Relaxed point defects in BaSrTi2O6 (R3m)

Each is one defect in a periodic cell, named by the atoms that it adds and removes. Nearby atoms may have rearranged, and its site needn't be the most stable one. Unless it was free, the lattice is the bulk crystal's, which may come from another functional.

Ti in place of one Ba atom (Ba5O36Sr6Ti13, charge +1, atomic moments summing to 0.9 μB), loosely relaxed in r2SCAN:
60
Lattice="5.6037 -6.4706 -4.5927 -2.8019 8.0883 -4.5927 5.6037 6.4706 4.5927" pbc="T T T"
O 4.101 2.398 -7.065
Ti 2.8 1.591 -5.673
O 4.214 0.799 -4.695
O 2.78 3.196 -4.675
O 6.999 5.622 -4.66
O 5.583 -1.699 -4.621
Ba 5.601 3.234 -4.633
O 4.184 5.63 -4.639
O 1.386 5.658 -4.62
Ti 5.634 -5.625 -4.015
Ti 2.826 4.923 -3.489
Ti 8.396 4.976 -3.528
Ti 5.619 0.018 -3.408
O 7.113 8.81 -2.514
O 2.872 -3.295 -2.388
O 5.616 1.595 -2.37
O 4.195 4.014 -2.35
O 2.809 6.435 -2.357
O 8.457 6.429 -2.395
O 1.356 8.851 -2.36
O 4.189 -0.781 -2.336
O 6.993 -0.818 -2.349
Sr 2.779 1.622 -2.271
Sr 8.43 1.64 -2.304
O 1.406 3.993 -2.307
O 6.983 4.053 -2.347
Sr -0.014 6.525 -2.349
Sr 5.625 6.51 -2.331
O 4.248 8.869 -2.344
Sr 5.598 -3.073 -2.215
Ti -0.004 3.323 -1.246
Ti 5.618 3.325 -1.234
Ti 2.736 -1.541 -1.124
Ti 8.483 -1.536 -1.137
Ti 2.812 8.071 -1.085
O 2.728 -0.054 -0.051
O 8.383 -0.066 -0.058
O 9.916 2.199 -0.069
O 4.149 2.373 -0.082
O 7.058 2.394 -0.078
O 1.394 7.244 -0.069
O 6.994 7.242 -0.125
O 2.786 9.657 -0.074
O 4.201 12.05 -0.094
Ba 5.602 0.013 -0.026
O 1.302 2.256 -0.03
Ba 2.799 4.848 -0.036
O 5.585 4.778 -0.045
Ba 8.405 4.846 -0.037
O 4.189 7.255 -0.047
Ba 5.608 9.706 -0.039
Ti 2.905 1.67 1.147
Ti 8.32 1.654 1.136
Ti 5.601 6.475 1.233
O 2.794 3.198 2.223
O 4.191 5.644 2.239
O 7.009 5.604 2.204
O 5.65 8.036 2.205
Sr 5.612 3.302 2.302
O 4.195 10.439 2.265

Ti in place of one Sr atom (Ba6O36Sr5Ti13, charge +2), loosely relaxed in r2SCAN:
60
Lattice="5.6037 -6.4706 -4.5927 -2.8019 8.0883 -4.5927 5.6037 6.4706 4.5927" pbc="T T T"
O 2.87 -0.025 -6.977
O 1.399 2.518 -6.974
O 4.254 2.474 -6.922
Sr 2.743 4.845 -6.888
Ti 0.005 6.363 -5.756
Ti 2.774 1.606 -5.634
O 4.187 5.66 -4.803
O 4.222 0.774 -4.689
O 2.796 3.251 -4.669
O 5.631 -1.673 -4.616
Ba 0.022 3.22 -4.593
Ba 5.583 3.233 -4.6
O 6.979 5.641 -4.613
O 1.359 5.705 -4.625
Ba 8.29 8.036 -4.521
Ti 5.539 -0.005 -3.451
Ti 8.313 4.865 -3.467
Ti 2.813 4.812 -3.392
Ti 5.564 9.644 -3.434
Ti -0.005 9.702 -3.299
O 7.109 -0.76 -2.399
O 5.782 1.631 -2.43
O -1.342 4.023 -2.376
O 4.317 4.217 -2.402
O 2.921 6.532 -2.375
O 1.458 8.955 -2.422
O 4.333 -0.821 -2.333
O 1.663 -0.443 -2.304
Sr 8.355 1.604 -2.34
O 0.461 1.689 -2.291
O 7.039 4.05 -2.309
O 1.467 4.162 -2.314
Sr -0.026 6.438 -2.303
Sr 5.585 6.469 -2.328
O 4.249 8.948 -2.313
Sr 2.818 11.275 -2.243
Ti 2.245 1.323 -1.488
Ti 5.569 3.132 -1.254
Ti 8.323 -1.595 -1.178
Ti -0.118 3.292 -1.174
Ti 2.794 8.059 -1.136
O 3.895 2.26 -0.605
O 9.769 2.405 -0.173
O 6.959 7.244 -0.222
O 1.409 7.265 -0.177
O 4.181 12.156 -0.162
O 2.697 0.08 -0.106
O 1.412 2.31 -0.091
Ba 2.809 4.849 -0.057
O 2.79 9.699 -0.051
Ba 5.574 -0.017 -0.047
O 8.357 -0.005 -0.025
O 6.837 2.424 -0.018
Ba 8.372 4.857 -0.031
O 5.589 4.812 0.102
O 4.22 7.312 0.062
Ti 5.574 6.415 1.1
O 2.935 3.271 2.149
O 8.391 3.308 2.202
O 4.338 5.764 2.33

Ti in place of one Sr atom (Ba6O36Sr5Ti13, charge +1, atomic moments summing to 0.9 μB), loosely relaxed in r2SCAN:
60
Lattice="5.6037 -6.4706 -4.5927 -2.8019 8.0883 -4.5927 5.6037 6.4706 4.5927" pbc="T T T"
O 4.246 2.452 -6.995
O 2.855 0.016 -6.941
O 1.43 2.463 -6.929
Ti 2.719 1.59 -5.746
Ti 0.018 6.372 -5.741
O 4.267 -4.042 -4.653
O 4.27 0.788 -4.697
O 2.819 3.31 -4.696
O -1.365 5.713 -4.666
O 4.225 5.691 -4.677
O 5.654 -1.646 -4.638
Ba 5.562 3.225 -4.615
O 7.019 5.646 -4.627
O 1.396 5.714 -4.628
Ba 8.322 8.048 -4.567
Ti 5.49 0.044 -3.461
Ti 8.31 4.831 -3.496
Ti 2.782 4.751 -3.445
Ti -0.007 9.715 -3.393
O 4.307 -0.854 -2.37
O 1.419 4.141 -2.367
Sr 5.561 6.458 -2.357
O 1.4 8.889 -2.366
O 2.808 -3.187 -2.345
Sr 5.556 -3.245 -2.31
O 7.083 -0.773 -2.342
O 1.537 -0.61 -2.339
O 0.239 1.628 -2.335
O 5.704 1.629 -2.344
Sr 8.341 1.621 -2.343
O -1.358 4.018 -2.338
O 4.269 4.125 -2.334
O 7.047 4.062 -2.341
Sr -0.045 6.449 -2.31
O 2.883 6.52 -2.328
O 4.231 8.941 -2.345
Sr 2.77 11.291 -2.314
Ti 2.062 1.196 -1.73
Ti 8.309 -1.603 -1.192
Ti 5.527 3.181 -1.195
Ti -0.094 3.305 -1.157
Ti 2.747 8.04 -1.184
O 2.819 0.133 -0.214
O 1.536 2.371 -0.211
O 7.06 2.427 -0.058
Ba 2.779 4.838 -0.052
O 1.439 7.296 -0.072
O 7.002 7.288 -0.135
O 2.812 9.735 -0.058
Ba 5.575 -0.004 -0.045
O 8.412 0.004 -0.026
O 4.306 2.479 -0.001
O 5.649 4.869 0.001
Ba 8.383 4.875 -0.035
O 4.219 7.299 0.014
Ba 5.596 9.687 -0.021
Ti 8.332 1.593 1.105
Ti 5.518 6.411 1.063
O 2.807 3.24 2.217
O 4.283 5.672 2.267
